Relaxed crystal structures

CuV2O6 (P-1), relaxed in r2SCANh:
{"group": "P-1", "cell": {"a": 3.584, "b": 4.908, "c": 6.681, "alpha": 77.93, "beta": 86.54, "gamma": 73.77}, "sites": [["Cu", "1a", 0, 0, 0], ["V", "2i", 0.2137, 0.5449, 0.6811], ["O", "2i", 0.0825, 0.8591, 0.7528], ["O", "2i", 0.2872, 0.2813, 0.8853], ["O", "2i", 0.2716, 0.4731, 0.398]]}
